Relaxed structures from a DFT study of an adlayer of cod on Ir(111)

They can include metastable forms and reference structures, such as a clean host or a free molecule. Learned potentials proposed many of the starting structures, and made any amorphous part.

A slab (C16H24Ir150), relaxed in rev-vdW-DF2 with the first 100 atoms held:
190
Lattice="13.643 0 0 -6.8215 11.8152 0 0 0 32.5" pbc="T T F"
Ir 1.364 0.788 6
Ir 4.093 0.788 6
Ir 6.821 0.788 6
Ir 9.55 0.788 6
Ir 12.279 0.788 6
Ir 0 3.151 6
Ir 2.729 3.151 6
Ir 5.457 3.151 6
Ir 8.186 3.151 6
Ir 10.914 3.151 6
Ir -1.364 5.514 6
Ir 1.364 5.514 6
Ir 4.093 5.514 6
Ir 6.822 5.514 6
Ir 9.55 5.514 6
Ir -2.729 7.877 6
Ir 0 7.877 6
Ir 2.729 7.877 6
Ir 5.457 7.877 6
Ir 8.186 7.877 6
Ir -4.093 10.24 6
Ir -1.364 10.24 6
Ir 1.364 10.24 6
Ir 4.093 10.24 6
Ir 6.822 10.24 6
Ir 0 0 8.228
Ir 2.729 0 8.228
Ir 5.457 0 8.228
Ir 8.186 0 8.228
Ir 10.914 0 8.228
Ir -1.364 2.363 8.228
Ir 1.364 2.363 8.228
Ir 4.093 2.363 8.228
Ir 6.822 2.363 8.228
Ir 9.55 2.363 8.228
Ir -2.729 4.726 8.228
Ir 0 4.726 8.228
Ir 2.729 4.726 8.228
Ir 5.457 4.726 8.228
Ir 8.186 4.726 8.228
Ir -4.093 7.089 8.228
Ir -1.364 7.089 8.228
Ir 1.364 7.089 8.228
Ir 4.093 7.089 8.228
Ir 6.821 7.089 8.228
Ir -5.457 9.452 8.228
Ir -2.729 9.452 8.228
Ir 0 9.452 8.228
Ir 2.729 9.452 8.228
Ir 5.457 9.452 8.228
Ir 0 1.575 10.456
Ir 2.729 1.575 10.456
Ir 5.457 1.575 10.456
Ir 8.186 1.575 10.456
Ir 10.914 1.575 10.456
Ir -1.364 3.938 10.456
Ir 1.364 3.938 10.456
Ir 4.093 3.938 10.456
Ir 6.822 3.938 10.456
Ir 9.55 3.938 10.456
Ir -2.729 6.301 10.456
Ir 0 6.301 10.456
Ir 2.729 6.301 10.456
Ir 5.457 6.301 10.456
Ir 8.186 6.301 10.456
Ir -4.093 8.665 10.456
Ir -1.364 8.665 10.456
Ir 1.364 8.665 10.456
Ir 4.093 8.665 10.456
Ir 6.821 8.665 10.456
Ir -5.457 11.027 10.456
Ir -2.729 11.027 10.456
Ir 0 11.027 10.456
Ir 2.729 11.027 10.456
Ir 5.457 11.027 10.456
Ir 1.364 0.788 12.684
Ir 4.093 0.788 12.684
Ir 6.821 0.788 12.684
Ir 9.55 0.788 12.684
Ir 12.279 0.788 12.684
Ir 0 3.151 12.684
Ir 2.729 3.151 12.684
Ir 5.457 3.151 12.684
Ir 8.186 3.151 12.684
Ir 10.914 3.151 12.684
Ir -1.364 5.514 12.684
Ir 1.364 5.514 12.684
Ir 4.093 5.514 12.684
Ir 6.822 5.514 12.684
Ir 9.55 5.514 12.684
Ir -2.729 7.877 12.684
Ir 0 7.877 12.684
Ir 2.729 7.877 12.684
Ir 5.457 7.877 12.684
Ir 8.186 7.877 12.684
Ir -4.093 10.24 12.684
Ir -1.364 10.24 12.684
Ir 1.364 10.24 12.684
Ir 4.093 10.24 12.684
Ir 6.822 10.24 12.684
Ir 0.008 0.019 14.905
Ir 2.727 0.017 14.91
Ir 5.454 0.005 14.889
Ir 8.189 0.004 14.897
Ir 10.917 0.01 14.892
Ir -1.355 2.363 14.899
Ir 1.37 2.373 14.929
Ir 4.08 2.374 14.922
Ir 6.822 2.368 14.899
Ir 9.553 2.38 14.919
Ir 0.007 4.725 14.904
Ir 2.729 4.715 14.912
Ir 5.456 4.716 14.915
Ir 8.2 4.741 14.938
Ir 10.904 4.729 14.921
Ir -1.38 7.075 14.913
Ir 1.353 7.088 14.885
Ir 4.095 7.084 14.896
Ir 6.831 7.075 14.905
Ir 9.544 7.058 14.932
Ir -5.452 9.441 14.897
Ir -2.731 9.444 14.894
Ir -0.003 9.45 14.894
Ir 2.727 9.456 14.892
Ir 5.462 9.456 14.896
Ir -1.329 3.916 17.044
Ir -5.454 10.967 17.049
Ir 5.471 1.554 17.076
Ir 8.185 1.558 17.087
Ir 10.918 1.563 17.073
Ir 6.816 3.895 17.067
Ir -0.004 6.316 17.063
Ir 5.406 6.311 17.054
Ir 2.73 6.358 17.052
Ir -4.062 8.674 17.063
Ir -1.356 8.668 17.085
Ir 1.361 8.673 17.076
Ir 4.087 8.686 17.081
Ir 6.78 8.689 17.057
Ir -2.7 11.009 17.071
Ir 0.003 11.023 17.084
Ir 2.73 11.03 17.079
Ir 5.445 11.032 17.08
Ir 2.722 1.519 17.185
Ir 0.014 1.59 17.189
Ir 4.08 3.905 17.185
Ir 9.557 3.94 17.203
Ir 1.38 3.98 17.195
Ir -2.732 6.282 17.205
Ir 8.129 6.328 17.358
C 2.052 1.094 19.189
C 2.046 4.357 19.215
H 2.052 5.468 19.24
H -4.777 11.793 19.197
C 0.602 1.512 19.257
C 3.496 3.935 19.256
C 10.036 4.327 19.264
C -2.829 5.636 19.262
H 6.216 6.167 19.298
H 7.357 8.078 19.297
H 10.759 3.51 19.427
H 6.965 3.906 19.433
H -1.764 5.386 19.416
C 7.308 5.983 19.371
C 8.037 7.204 19.375
H -0.02 0.647 19.546
H 4.117 4.801 19.549
H -3.977 8.528 19.484
H 4.914 2.406 19.72
H -0.804 3.036 19.746
C 7.527 4.657 20.042
C 0.171 2.687 20.128
C 3.939 2.75 20.11
C -4.346 7.649 20.065
C 3.027 1.52 20.292
C 1.09 3.906 20.322
C 8.929 4.11 20.289
C -3.167 6.706 20.292
H 8.819 3.021 20.429
H -2.274 7.342 20.413
H 3.695 0.664 20.481
H 0.433 4.762 20.551
H 6.979 4.686 21.006
H -4.652 8.078 21.041
H -0.049 2.282 21.137
H 4.159 3.14 21.125
H 2.428 1.644 21.213
H 1.704 3.756 21.23
H 9.296 4.497 21.259
H -3.299 6.194 21.265

A slab (C16H24Ir150), relaxed in rev-vdW-DF2 with the first 100 atoms held:
190
Lattice="13.643 0 0 -6.8215 11.8152 0 0 0 32.5" pbc="T T F"
Ir 1.364 0.788 6
Ir 4.093 0.788 6
Ir 6.821 0.788 6
Ir 9.55 0.788 6
Ir 12.279 0.788 6
Ir 0 3.151 6
Ir 2.729 3.151 6
Ir 5.457 3.151 6
Ir 8.186 3.151 6
Ir 10.914 3.151 6
Ir -1.364 5.514 6
Ir 1.364 5.514 6
Ir 4.093 5.514 6
Ir 6.822 5.514 6
Ir 9.55 5.514 6
Ir -2.729 7.877 6
Ir 0 7.877 6
Ir 2.729 7.877 6
Ir 5.457 7.877 6
Ir 8.186 7.877 6
Ir -4.093 10.24 6
Ir -1.364 10.24 6
Ir 1.364 10.24 6
Ir 4.093 10.24 6
Ir 6.822 10.24 6
Ir 0 0 8.228
Ir 2.729 0 8.228
Ir 5.457 0 8.228
Ir 8.186 0 8.228
Ir 10.914 0 8.228
Ir -1.364 2.363 8.228
Ir 1.364 2.363 8.228
Ir 4.093 2.363 8.228
Ir 6.822 2.363 8.228
Ir 9.55 2.363 8.228
Ir -2.729 4.726 8.228
Ir 0 4.726 8.228
Ir 2.729 4.726 8.228
Ir 5.457 4.726 8.228
Ir 8.186 4.726 8.228
Ir -4.093 7.089 8.228
Ir -1.364 7.089 8.228
Ir 1.364 7.089 8.228
Ir 4.093 7.089 8.228
Ir 6.821 7.089 8.228
Ir -5.457 9.452 8.228
Ir -2.729 9.452 8.228
Ir 0 9.452 8.228
Ir 2.729 9.452 8.228
Ir 5.457 9.452 8.228
Ir 0 1.575 10.456
Ir 2.729 1.575 10.456
Ir 5.457 1.575 10.456
Ir 8.186 1.575 10.456
Ir 10.914 1.575 10.456
Ir -1.364 3.938 10.456
Ir 1.364 3.938 10.456
Ir 4.093 3.938 10.456
Ir 6.822 3.938 10.456
Ir 9.55 3.938 10.456
Ir -2.729 6.301 10.456
Ir 0 6.301 10.456
Ir 2.729 6.301 10.456
Ir 5.457 6.301 10.456
Ir 8.186 6.301 10.456
Ir -4.093 8.665 10.456
Ir -1.364 8.665 10.456
Ir 1.364 8.665 10.456
Ir 4.093 8.665 10.456
Ir 6.821 8.665 10.456
Ir -5.457 11.027 10.456
Ir -2.729 11.027 10.456
Ir 0 11.027 10.456
Ir 2.729 11.027 10.456
Ir 5.457 11.027 10.456
Ir 1.364 0.788 12.684
Ir 4.093 0.788 12.684
Ir 6.821 0.788 12.684
Ir 9.55 0.788 12.684
Ir 12.279 0.788 12.684
Ir 0 3.151 12.684
Ir 2.729 3.151 12.684
Ir 5.457 3.151 12.684
Ir 8.186 3.151 12.684
Ir 10.914 3.151 12.684
Ir -1.364 5.514 12.684
Ir 1.364 5.514 12.684
Ir 4.093 5.514 12.684
Ir 6.822 5.514 12.684
Ir 9.55 5.514 12.684
Ir -2.729 7.877 12.684
Ir 0 7.877 12.684
Ir 2.729 7.877 12.684
Ir 5.457 7.877 12.684
Ir 8.186 7.877 12.684
Ir -4.093 10.24 12.684
Ir -1.364 10.24 12.684
Ir 1.364 10.24 12.684
Ir 4.093 10.24 12.684
Ir 6.822 10.24 12.684
Ir 2.729 0.003 14.892
Ir 5.456 0.008 14.885
Ir 8.204 0.004 14.914
Ir 10.898 0.016 14.939
Ir 9.563 2.337 14.934
Ir 1.373 2.367 14.895
Ir 4.099 2.382 14.912
Ir 6.83 2.355 14.906
Ir 12.27 2.357 14.912
Ir 0.016 4.728 14.895
Ir 2.75 4.748 14.933
Ir 5.445 4.731 14.915
Ir 8.185 4.723 14.889
Ir 10.915 4.715 14.887
Ir -1.363 7.089 14.891
Ir 1.383 7.088 14.908
Ir 4.085 7.069 14.939
Ir 6.805 7.08 14.912
Ir 9.544 7.089 14.89
Ir 5.451 9.448 14.897
Ir 8.182 9.449 14.895
Ir -2.732 9.454 14.893
Ir 0.007 9.451 14.887
Ir 2.735 9.458 14.917
Ir 6.812 11.814 14.889
Ir 6.861 3.923 17.039
Ir -0.048 11.006 17.045
Ir 0.046 1.571 17.055
Ir 2.734 1.562 17.084
Ir 5.453 1.565 17.064
Ir 1.367 3.909 17.064
Ir -1.337 3.981 17.056
Ir 9.54 3.965 17.058
Ir -2.738 6.309 17.078
Ir -0.043 6.321 17.058
Ir 8.194 6.309 17.073
Ir -4.095 8.665 17.077
Ir -1.38 8.664 17.076
Ir 1.332 8.7 17.054
Ir 4.122 8.683 17.07
Ir 6.833 8.669 17.083
Ir -5.454 11.022 17.081
Ir -2.739 11.027 17.077
Ir 5.471 11.003 17.066
Ir 8.184 1.561 17.184
Ir 4.105 3.941 17.191
Ir 5.46 6.282 17.207
Ir 2.721 11.037 17.229
Ir 10.975 1.61 17.374
Ir 2.68 6.332 17.369
C 8.245 0.982 19.247
H -0.784 1.42 19.326
H -1.888 3.363 19.304
C 4.615 4.29 19.25
C 5.394 5.598 19.255
H 0.797 6.138 19.323
H 1.947 8.053 19.337
C 2.187 11.479 19.28
H 7.178 0.746 19.406
C 11.764 1.267 19.399
C 11.059 2.502 19.381
H 5.343 3.473 19.401
H 9.466 3.868 19.446
H 6.46 5.346 19.396
C 1.889 5.957 19.39
C 2.621 7.176 19.401
H 1.443 10.68 19.442
H 1.534 3.883 19.454
H 4.266 8.476 19.507
H 5.228 10.998 19.517
C 9.796 2.982 20.042
C 2.114 4.627 20.053
C 3.891 7.601 20.087
C 4.684 11.778 20.098
C 8.584 2.075 20.252
H 7.705 2.74 20.319
C 3.514 4.065 20.279
C 5.064 6.651 20.302
C 3.261 11.296 20.348
H 3.397 2.974 20.399
H 5.959 7.282 20.432
H 3.328 10.223 20.578
H 10.092 3.415 21.019
H 1.583 4.662 21.026
H 12.043 0.007 21.067
H 3.594 8.02 21.07
H 8.661 1.598 21.247
H 3.893 4.43 21.254
H 4.93 6.126 21.268
H 2.886 11.766 21.277

A slab (C16H24Ir150), relaxed in rev-vdW-DF2 with the first 100 atoms held:
190
Lattice="13.643 0 0 -6.8215 11.8152 0 0 0 32.5" pbc="T T F"
Ir 1.364 0.788 6
Ir 4.093 0.788 6
Ir 6.821 0.788 6
Ir 9.55 0.788 6
Ir 12.279 0.788 6
Ir 0 3.151 6
Ir 2.729 3.151 6
Ir 5.457 3.151 6
Ir 8.186 3.151 6
Ir 10.914 3.151 6
Ir -1.364 5.514 6
Ir 1.364 5.514 6
Ir 4.093 5.514 6
Ir 6.822 5.514 6
Ir 9.55 5.514 6
Ir -2.729 7.877 6
Ir 0 7.877 6
Ir 2.729 7.877 6
Ir 5.457 7.877 6
Ir 8.186 7.877 6
Ir -4.093 10.24 6
Ir -1.364 10.24 6
Ir 1.364 10.24 6
Ir 4.093 10.24 6
Ir 6.822 10.24 6
Ir 0 0 8.228
Ir 2.729 0 8.228
Ir 5.457 0 8.228
Ir 8.186 0 8.228
Ir 10.914 0 8.228
Ir -1.364 2.363 8.228
Ir 1.364 2.363 8.228
Ir 4.093 2.363 8.228
Ir 6.822 2.363 8.228
Ir 9.55 2.363 8.228
Ir -2.729 4.726 8.228
Ir 0 4.726 8.228
Ir 2.729 4.726 8.228
Ir 5.457 4.726 8.228
Ir 8.186 4.726 8.228
Ir -4.093 7.089 8.228
Ir -1.364 7.089 8.228
Ir 1.364 7.089 8.228
Ir 4.093 7.089 8.228
Ir 6.821 7.089 8.228
Ir -5.457 9.452 8.228
Ir -2.729 9.452 8.228
Ir 0 9.452 8.228
Ir 2.729 9.452 8.228
Ir 5.457 9.452 8.228
Ir 0 1.575 10.456
Ir 2.729 1.575 10.456
Ir 5.457 1.575 10.456
Ir 8.186 1.575 10.456
Ir 10.914 1.575 10.456
Ir -1.364 3.938 10.456
Ir 1.364 3.938 10.456
Ir 4.093 3.938 10.456
Ir 6.822 3.938 10.456
Ir 9.55 3.938 10.456
Ir -2.729 6.301 10.456
Ir 0 6.301 10.456
Ir 2.729 6.301 10.456
Ir 5.457 6.301 10.456
Ir 8.186 6.301 10.456
Ir -4.093 8.665 10.456
Ir -1.364 8.665 10.456
Ir 1.364 8.665 10.456
Ir 4.093 8.665 10.456
Ir 6.821 8.665 10.456
Ir -5.457 11.027 10.456
Ir -2.729 11.027 10.456
Ir 0 11.027 10.456
Ir 2.729 11.027 10.456
Ir 5.457 11.027 10.456
Ir 1.364 0.788 12.684
Ir 4.093 0.788 12.684
Ir 6.821 0.788 12.684
Ir 9.55 0.788 12.684
Ir 12.279 0.788 12.684
Ir 0 3.151 12.684
Ir 2.729 3.151 12.684
Ir 5.457 3.151 12.684
Ir 8.186 3.151 12.684
Ir 10.914 3.151 12.684
Ir -1.364 5.514 12.684
Ir 1.364 5.514 12.684
Ir 4.093 5.514 12.684
Ir 6.822 5.514 12.684
Ir 9.55 5.514 12.684
Ir -2.729 7.877 12.684
Ir 0 7.877 12.684
Ir 2.729 7.877 12.684
Ir 5.457 7.877 12.684
Ir 8.186 7.877 12.684
Ir -4.093 10.24 12.684
Ir -1.364 10.24 12.684
Ir 1.364 10.24 12.684
Ir 4.093 10.24 12.684
Ir 6.822 10.24 12.684
Ir 8.197 0.004 14.922
Ir 10.902 0.015 14.938
Ir 9.56 2.331 14.935
Ir 1.367 2.358 14.897
Ir 4.106 2.362 14.883
Ir 6.837 2.351 14.912
Ir 12.269 2.35 14.906
Ir -0.003 4.731 14.895
Ir 2.732 4.73 14.892
Ir 5.463 4.724 14.893
Ir 8.19 4.716 14.896
Ir 10.912 4.716 14.897
Ir -4.091 7.106 14.91
Ir -1.37 7.109 14.906
Ir 1.362 7.099 14.891
Ir 4.091 7.093 14.897
Ir 6.827 7.093 14.889
Ir -5.442 9.463 14.919
Ir -2.732 9.463 14.93
Ir -0.007 9.451 14.9
Ir 2.727 9.47 14.918
Ir 5.459 9.458 14.9
Ir -4.09 11.803 14.912
Ir -1.37 11.813 14.903
Ir 6.822 11.807 14.913
Ir -2.737 6.242 17.049
Ir -0.036 11.005 17.045
Ir 0.049 1.586 17.052
Ir 2.73 1.632 17.052
Ir 5.461 1.591 17.065
Ir 4.097 3.948 17.075
Ir 6.812 3.942 17.081
Ir 9.521 3.947 17.064
Ir -1.323 3.964 17.059
Ir 1.368 3.959 17.082
Ir 0.012 6.308 17.08
Ir 2.727 6.303 17.077
Ir 5.453 6.298 17.084
Ir 8.156 6.28 17.073
Ir 1.362 8.649 17.075
Ir 6.808 8.644 17.077
Ir 4.092 8.65 17.084
Ir 5.459 10.986 17.066
Ir 8.186 1.557 17.201
Ir -4.089 8.61 17.184
Ir -1.38 8.68 17.188
Ir -5.448 10.995 17.175
Ir 2.719 11.027 17.209
Ir -2.741 11.067 17.202
Ir 10.969 1.605 17.363
H 3.385 0.744 19.235
H -3.398 7.067 19.189
C -3.414 8.183 19.185
C -3.423 11.447 19.213
C 8.278 0.914 19.261
H -0.768 1.432 19.305
H -1.899 3.348 19.314
C -1.967 8.611 19.256
C -4.87 11.015 19.25
C 2.23 11.418 19.268
H 7.212 0.669 19.412
C 11.783 1.253 19.38
C 11.061 2.478 19.386
H 1.504 10.604 19.431
H 5.297 10.99 19.44
H 1.325 0.063 19.54
H 9.436 3.806 19.486
H -1.339 7.748 19.542
H 7.359 9.485 19.719
H -0.568 10.136 19.759
C 4.738 11.742 20.049
C 9.798 2.926 20.068
C -5.308 9.83 20.107
C -1.545 9.784 20.133
C 8.615 1.986 20.289
C -4.393 8.601 20.287
C -2.469 11.002 20.325
C 3.334 11.2 20.297
H 7.724 2.625 20.403
H 3.439 10.111 20.441
H 8.584 7.742 20.471
H 5.007 0.045 20.556
H 10.1 3.354 21.045
H 5.285 11.77 21.014
H -1.332 9.377 21.143
H -5.524 10.222 21.122
H -3.798 8.724 21.21
H -3.084 10.849 21.23
H 8.74 1.476 21.264
H 2.966 11.593 21.264

A slab (C16H24Ir150), relaxed in rev-vdW-DF2 with the first 100 atoms held:
190
Lattice="13.643 0 0 -6.8215 11.8152 0 0 0 32.5" pbc="T T F"
Ir 1.364 0.788 6
Ir 4.093 0.788 6
Ir 6.821 0.788 6
Ir 9.55 0.788 6
Ir 12.279 0.788 6
Ir 0 3.151 6
Ir 2.729 3.151 6
Ir 5.457 3.151 6
Ir 8.186 3.151 6
Ir 10.914 3.151 6
Ir -1.364 5.514 6
Ir 1.364 5.514 6
Ir 4.093 5.514 6
Ir 6.822 5.514 6
Ir 9.55 5.514 6
Ir -2.729 7.877 6
Ir 0 7.877 6
Ir 2.729 7.877 6
Ir 5.457 7.877 6
Ir 8.186 7.877 6
Ir -4.093 10.24 6
Ir -1.364 10.24 6
Ir 1.364 10.24 6
Ir 4.093 10.24 6
Ir 6.822 10.24 6
Ir 0 0 8.228
Ir 2.729 0 8.228
Ir 5.457 0 8.228
Ir 8.186 0 8.228
Ir 10.914 0 8.228
Ir -1.364 2.363 8.228
Ir 1.364 2.363 8.228
Ir 4.093 2.363 8.228
Ir 6.822 2.363 8.228
Ir 9.55 2.363 8.228
Ir -2.729 4.726 8.228
Ir 0 4.726 8.228
Ir 2.729 4.726 8.228
Ir 5.457 4.726 8.228
Ir 8.186 4.726 8.228
Ir -4.093 7.089 8.228
Ir -1.364 7.089 8.228
Ir 1.364 7.089 8.228
Ir 4.093 7.089 8.228
Ir 6.821 7.089 8.228
Ir -5.457 9.452 8.228
Ir -2.729 9.452 8.228
Ir 0 9.452 8.228
Ir 2.729 9.452 8.228
Ir 5.457 9.452 8.228
Ir 0 1.575 10.456
Ir 2.729 1.575 10.456
Ir 5.457 1.575 10.456
Ir 8.186 1.575 10.456
Ir 10.914 1.575 10.456
Ir -1.364 3.938 10.456
Ir 1.364 3.938 10.456
Ir 4.093 3.938 10.456
Ir 6.822 3.938 10.456
Ir 9.55 3.938 10.456
Ir -2.729 6.301 10.456
Ir 0 6.301 10.456
Ir 2.729 6.301 10.456
Ir 5.457 6.301 10.456
Ir 8.186 6.301 10.456
Ir -4.093 8.665 10.456
Ir -1.364 8.665 10.456
Ir 1.364 8.665 10.456
Ir 4.093 8.665 10.456
Ir 6.821 8.665 10.456
Ir -5.457 11.027 10.456
Ir -2.729 11.027 10.456
Ir 0 11.027 10.456
Ir 2.729 11.027 10.456
Ir 5.457 11.027 10.456
Ir 1.364 0.788 12.684
Ir 4.093 0.788 12.684
Ir 6.821 0.788 12.684
Ir 9.55 0.788 12.684
Ir 12.279 0.788 12.684
Ir 0 3.151 12.684
Ir 2.729 3.151 12.684
Ir 5.457 3.151 12.684
Ir 8.186 3.151 12.684
Ir 10.914 3.151 12.684
Ir -1.364 5.514 12.684
Ir 1.364 5.514 12.684
Ir 4.093 5.514 12.684
Ir 6.822 5.514 12.684
Ir 9.55 5.514 12.684
Ir -2.729 7.877 12.684
Ir 0 7.877 12.684
Ir 2.729 7.877 12.684
Ir 5.457 7.877 12.684
Ir 8.186 7.877 12.684
Ir -4.093 10.24 12.684
Ir -1.364 10.24 12.684
Ir 1.364 10.24 12.684
Ir 4.093 10.24 12.684
Ir 6.822 10.24 12.684
Ir 0.008 0.019 14.908
Ir 2.733 0.022 14.907
Ir 5.466 0.001 14.912
Ir -1.348 2.361 14.904
Ir 1.373 2.376 14.927
Ir 4.083 2.372 14.924
Ir 6.817 2.358 14.903
Ir 9.552 2.355 14.897
Ir 0.013 4.721 14.907
Ir 2.728 4.721 14.919
Ir 5.44 4.716 14.918
Ir 8.18 4.722 14.897
Ir 10.918 4.718 14.898
Ir -1.359 7.081 14.882
Ir 1.361 7.097 14.904
Ir 4.088 7.097 14.905
Ir 6.812 7.085 14.892
Ir 9.548 7.083 14.89
Ir -2.726 9.454 14.896
Ir 0.012 9.456 14.914
Ir 2.72 9.451 14.93
Ir 5.441 9.451 14.908
Ir 8.178 9.456 14.897
Ir 1.364 11.798 14.921
Ir 4.085 11.809 14.911
Ir 2.747 6.346 17.049
Ir 5.474 1.568 17.079
Ir 8.191 1.594 17.083
Ir 10.921 1.606 17.073
Ir -1.375 3.945 17.08
Ir 6.827 3.939 17.084
Ir 9.546 3.943 17.086
Ir -2.736 6.294 17.076
Ir -0.025 6.298 17.06
Ir 5.464 6.308 17.077
Ir 8.182 6.297 17.078
Ir -4.107 8.648 17.08
Ir -1.417 8.641 17.052
Ir 6.821 8.643 17.08
Ir -5.438 10.964 17.053
Ir -2.708 11.005 17.069
Ir 5.504 11.062 17.05
Ir 2.722 1.526 17.186
Ir 0.02 1.606 17.182
Ir 4.081 3.911 17.192
Ir 1.378 3.98 17.189
Ir 1.328 8.654 17.196
Ir 4.078 8.677 17.196
Ir 0.031 11.031 17.181
Ir 2.78 11.054 17.184
C 2.037 1.109 19.189
C 2.031 4.368 19.21
H 2.032 5.48 19.221
H -0.293 8.483 19.237
C 0.672 9.035 19.213
C 3.486 10.698 19.189
H 4.453 11.255 19.195
H -4.798 11.809 19.199
C 0.587 1.532 19.254
C 3.479 3.947 19.262
C 3.854 9.235 19.26
C 0.311 10.499 19.253
H -0.032 0.665 19.546
H 4.109 4.81 19.543
H 4.918 9.134 19.541
H -0.755 10.607 19.528
H 7.707 0.679 19.742
H -0.823 3.067 19.717
H 4.906 2.442 19.756
H 3.296 7.258 19.808
C 0.145 2.711 20.113
C 3.918 2.769 20.124
C 3.068 8.282 20.149
C 1.1 11.477 20.115
C 3.013 1.531 20.291
C 1.071 3.924 20.316
C 1.542 8.43 20.317
C 2.625 11.325 20.29
H 9.842 0.523 20.473
H 3.685 0.674 20.471
H 0.415 4.781 20.542
H 1.146 7.42 20.521
H -0.091 2.312 21.12
H 4.112 3.167 21.141
H 0.655 11.447 21.13
H 2.415 1.64 21.215
H 1.681 3.767 21.224
H 3.512 8.346 21.163
H 1.337 9.014 21.233
H 2.828 10.752 21.213
